Relaxed surfaces of Ba3NF3 (P21/m)

Miller indices refer to the conventional cell with roughly a = 7.7 Å, b = 4.1 Å, c = 10.7 Å, beta = 102.0°. A slab's termination, or an adsorbate's site, needn't be the most stable one. Unless it was free, the lattice is the bulk crystal's, which may come from another functional.

A (10-1) slab (12 Ba, 12 F and 4 N atoms), relaxed in r2SCAN:
28
Lattice="4.0516 0 0 0 11.6746 0 0 0 28.724" pbc="T T F"
F 1.013 4.382 8.189
F 3.039 0.597 8.565
Ba 3.039 3.144 9.285
Ba 1.013 6.697 9.256
Ba 1.013 11.46 9.91
F 1.013 8.861 10.716
N 3.039 5.992 10.769
N 1.013 2.162 11.144
F 3.039 10.831 11.539
Ba 1.013 4.782 12.29
Ba 3.039 8.277 12.367
Ba 3.039 1.429 12.756
F 1.013 7.175 13.692
F 3.039 3.802 13.985
F 1.013 0.877 14.739
F 3.039 9.179 15.032
Ba 1.013 3.25 15.968
Ba 1.013 8.077 16.357
Ba 3.039 11.572 16.434
F 1.013 5.522 17.185
N 3.039 2.517 17.58
F 3.039 7.493 18.008
N 1.013 10.362 17.955
Ba 3.039 4.894 18.814
Ba 1.013 1.535 19.439
Ba 3.039 9.657 19.468
F 1.013 4.082 20.159
F 3.039 0.297 20.535

A (100) slab (12 Ba, 12 F and 4 N atoms), relaxed in r2SCAN:
28
Lattice="4.0516 0 0 0 10.6024 0 0 0 29.855" pbc="T T F"
Ba 1.013 6.453 8.229
F 1.013 9.083 8.238
F 1.013 3.958 8.755
Ba 3.039 9.43 9.79
N 3.039 6.756 9.876
Ba 3.039 3.683 10.422
F 3.039 1.139 11.219
F 1.013 9.429 11.553
Ba 1.013 6.685 11.866
N 1.013 3.989 12.458
Ba 1.013 1.175 12.936
F 3.039 6.968 13.786
Ba 3.039 4.309 14.214
F 3.039 1.745 14.538
F 1.013 10.456 15.317
Ba 1.013 7.893 15.641
F 1.013 5.233 16.069
Ba 3.039 0.424 16.919
N 3.039 8.212 17.398
Ba 3.039 5.516 17.989
F 3.039 2.772 18.302
F 1.013 0.46 18.636
Ba 1.013 8.518 19.433
N 1.013 5.445 19.979
Ba 1.013 2.771 20.065
F 3.039 8.243 21.1
F 3.039 3.119 21.617
Ba 3.039 5.748 21.626

A (20-1) slab (18 Ba, 18 F and 6 N atoms), relaxed in r2SCAN:
42
Lattice="4.0516 0 0 0 20.9674 0 0 0 29.4007" pbc="T T F"
F 1.013 4.69 8.218
Ba 1.013 7.211 8.654
F 3.039 1.091 9.534
Ba 3.039 3.736 9.577
F 1.013 9.614 9.687
N 3.039 6.855 10.294
Ba 1.013 0.633 11.044
Ba 3.039 9.364 11.26
N 1.013 3.252 11.633
F 1.013 14.142 11.987
Ba 1.013 6.031 12.06
Ba 1.013 16.711 12.132
F 1.013 19.302 12.579
F 3.039 0.483 12.761
F 1.013 8.671 12.883
Ba 3.039 2.972 13.4
F 3.039 10.958 13.452
Ba 3.039 13.639 13.551
N 3.039 16.571 13.765
F 3.039 5.594 13.959
Ba 3.039 19.314 14.338
Ba 1.013 10.429 15.062
F 1.013 3.181 15.442
N 1.013 13.171 15.635
Ba 1.013 16.104 15.85
F 1.013 18.785 15.949
Ba 1.013 5.803 16.001
F 3.039 0.104 16.517
F 1.013 8.292 16.64
F 3.039 10.44 16.821
Ba 3.039 2.744 17.34
Ba 3.039 13.032 17.268
F 3.039 15.601 17.413
N 3.039 5.523 17.767
Ba 1.013 20.379 18.14
Ba 3.039 8.142 18.357
N 1.013 1.92 19.107
F 3.039 20.128 19.714
Ba 1.013 5.039 19.824
F 1.013 7.684 19.866
Ba 3.039 1.564 20.747
F 3.039 4.085 21.182

A (40-1) slab (36 Ba, 36 F and 12 N atoms), relaxed in r2SCAN:
84
Lattice="4.0516 0 0 0 41.4822 0 0 0 31.0485" pbc="T T F"
F 1.013 4.619 7.873
Ba 1.013 7.173 7.888
F 1.013 9.73 8.479
Ba 3.039 3.902 9.378
N 3.039 7.115 9.561
F 3.039 1.29 9.772
Ba 3.039 9.734 10.073
F 1.013 15.027 10.232
Ba 1.013 17.584 10.29
F 1.013 20.125 10.92
Ba 1.013 1.088 11.337
N 1.013 3.775 11.477
Ba 1.013 6.586 11.455
F 1.013 9.327 11.789
Ba 3.039 14.366 11.782
F 3.039 11.696 11.965
N 3.039 17.489 11.965
Ba 1.013 27.452 12.143
F 1.013 30.065 12.268
Ba 3.039 20.123 12.513
F 1.013 24.899 12.457
F 3.039 1.226 13.054
Ba 1.013 37.899 13.197
F 1.013 40.535 13.201
Ba 3.039 3.792 13.271
F 3.039 6.471 13.391
F 1.013 35.345 13.49
Ba 1.013 11.349 13.654
N 1.013 14.183 13.838
N 3.039 27.598 13.791
Ba 3.039 30.308 13.833
Ba 1.013 16.968 13.865
Ba 3.039 24.674 14.09
F 1.013 19.703 14.226
F 3.039 22.022 14.439
N 3.039 38.031 14.829
Ba 3.039 40.829 14.94
Ba 3.039 35.092 15.109
F 1.013 4.307 15.245
F 3.039 11.546 15.339
Ba 1.013 6.995 15.432
F 3.039 32.447 15.485
Ba 3.039 14.109 15.616
F 1.013 30.139 15.563
F 1.013 9.558 15.71
F 3.039 16.796 15.803
Ba 1.013 27.493 15.94
Ba 1.013 21.756 16.108
N 1.013 24.554 16.22
F 1.013 40.563 16.61
F 3.039 1.401 16.823
Ba 1.013 37.911 16.958
Ba 3.039 4.135 17.183
N 3.039 6.92 17.211
Ba 1.013 32.278 17.216
N 1.013 34.988 17.257
Ba 3.039 9.754 17.395
F 3.039 27.241 17.558
F 1.013 14.632 17.657
Ba 1.013 17.311 17.778
F 3.039 22.051 17.848
Ba 3.039 24.687 17.852
F 1.013 19.878 17.994
Ba 1.013 0.981 18.536
F 3.039 37.686 18.591
F 3.039 32.52 18.78
Ba 3.039 35.133 18.906
N 1.013 3.615 19.084
F 1.013 9.407 19.084
Ba 1.013 6.738 19.267
F 3.039 11.776 19.26
Ba 3.039 14.518 19.593
N 3.039 17.329 19.571
Ba 3.039 20.015 19.711
F 3.039 0.979 20.128
Ba 3.039 3.519 20.759
F 3.039 6.076 20.816
Ba 1.013 11.37 20.975
F 1.013 19.813 21.277
N 1.013 13.988 21.487
Ba 1.013 17.202 21.671
F 3.039 11.373 22.569
Ba 3.039 13.93 23.161
F 3.039 16.484 23.176
